Relaxed structures: Fm-3m AcH2(110) on P-6m2 WC(10-10)

2 cells of AcH2(110) on 6 of WC(10-10), with [001] along [1-210]; the film is strained by +1.8% and −1.6% in the plane and +0.4% along its normal. The learned potential PET-MAD placed the film on the substrate, for up to three pairs of terminations. DFT then relaxed up to 6 Å on each side of the interface, with the rest of the substrate held and the rest of the film rigid, and the same atoms of each slab alone.

The interface (12 Ac, 30 C, 24 H and 30 W atoms), relaxed in r2SCAN+rVV10:
96
Lattice="0 5.8098 0 -8.4986 0 0 0 0 38.4" pbc="T T F"
W -5.668 0 7.36
W -2.835 0 7.36
W -0.002 0 7.36
W -5.668 2.905 7.36
W -2.835 2.905 7.36
W -0.002 2.905 7.36
C -7.086 1.452 8.086
C -4.253 1.452 8.086
C -1.42 1.452 8.086
C -7.086 4.357 8.086
C -4.253 4.357 8.086
C -1.42 4.357 8.086
W -5.667 1.453 9.791
W -2.834 1.453 9.791
W -0.002 1.453 9.791
W -5.667 4.357 9.791
W -2.834 4.357 9.791
W -0.002 4.357 9.791
C -7.087 0 10.647
C -4.254 0 10.647
C -1.421 0 10.647
C -7.087 2.905 10.647
C -4.254 2.905 10.647
C -1.421 2.905 10.647
W -5.666 0 12.321
W -2.833 0 12.321
W 0 0 12.321
W -5.666 2.905 12.321
W -2.833 2.905 12.321
W 0 2.905 12.321
C -7.082 1.453 13.159
C -4.249 1.453 13.159
C -1.416 1.453 13.159
C -7.082 4.357 13.159
C -4.249 4.357 13.159
C -1.416 4.357 13.159
W -5.666 1.453 14.833
W -2.832 1.453 14.841
W -0.001 1.453 14.841
W -5.666 4.357 14.833
W -2.831 4.357 14.843
W -0.001 4.357 14.843
C -7.088 0.001 15.669
C -4.243 0.001 15.67
C -1.416 0.005 15.681
C -7.088 2.905 15.672
C -4.244 2.905 15.672
C -1.416 2.901 15.683
W -5.665 0.008 17.344
W -8.49 0.005 17.375
W -2.841 0.005 17.375
W -8.491 2.904 17.379
W -5.665 2.904 17.351
W -2.841 2.904 17.379
C -7.062 1.453 18
C -4.27 1.453 18
C -1.416 4.358 18.035
C -1.417 1.451 18.079
C -7.076 4.361 18.12
C -4.256 4.36 18.12
Ac -5.665 4.411 20.494
Ac -1.416 4.416 20.556
H -7.792 3.156 21.072
H -3.538 3.156 21.072
H -7.793 5.671 21.072
H -3.538 5.671 21.072
H -5.664 0.067 22.801
H -1.415 0.097 22.82
Ac -7.783 1.511 22.806
Ac -3.545 1.511 22.806
H -1.415 2.931 22.817
H -5.664 2.957 22.801
H -7.788 0.015 24.9
H -3.538 0.015 24.9
H -7.789 3.011 24.898
H -3.538 3.011 24.898
Ac -5.664 4.417 24.945
Ac -1.414 4.418 24.946
H -5.663 0.084 27
H -1.413 0.084 27
Ac -7.787 1.513 26.964
Ac -3.538 1.513 26.964
H -5.669 2.942 26.999
H -1.419 2.942 26.999
H -7.795 0.062 29.083
H -3.545 0.062 29.083
H -7.789 2.965 29.082
H -3.54 2.965 29.082
Ac -5.663 4.419 29.056
Ac -1.414 4.419 29.056
H -5.662 0.192 31.03
H -1.413 0.192 31.03
Ac -7.786 1.517 31.024
Ac -3.537 1.517 31.024
H -5.665 2.837 31.023
H -1.415 2.837 31.023

The strained slab of Fm-3m AcH2(110) alone (12 Ac and 24 H atoms), relaxed in r2SCAN+rVV10:
36
Lattice="0 5.8098 0 -8.4986 0 0 0 0 24" pbc="T T F"
H -7.782 3.096 6.835
H -3.532 3.095 6.835
H -7.782 5.769 6.836
H -3.532 5.769 6.836
Ac -5.657 4.432 6.925
Ac -1.408 4.432 6.925
H -5.656 0.084 8.833
H -1.407 0.084 8.833
Ac -7.781 1.527 8.822
Ac -3.532 1.527 8.822
H -5.656 2.97 8.832
H -1.407 2.97 8.832
H -7.78 0.069 10.94
H -3.53 0.069 10.94
H -7.78 2.985 10.94
H -3.531 2.985 10.94
Ac -5.655 4.432 10.946
Ac -1.406 4.432 10.946
H -5.653 0.097 13.033
H -1.404 0.097 13.033
Ac -7.778 1.526 12.997
Ac -3.528 1.526 12.997
H -5.659 2.955 13.031
H -1.41 2.955 13.031
H -7.785 0.076 15.116
H -3.536 0.076 15.116
H -7.779 2.979 15.115
H -3.53 2.979 15.115
Ac -5.654 4.433 15.089
Ac -1.404 4.433 15.089
H -5.653 0.205 17.063
H -1.404 0.205 17.063
Ac -7.777 1.53 17.056
Ac -3.527 1.53 17.056
H -5.655 2.851 17.056
H -1.406 2.851 17.056
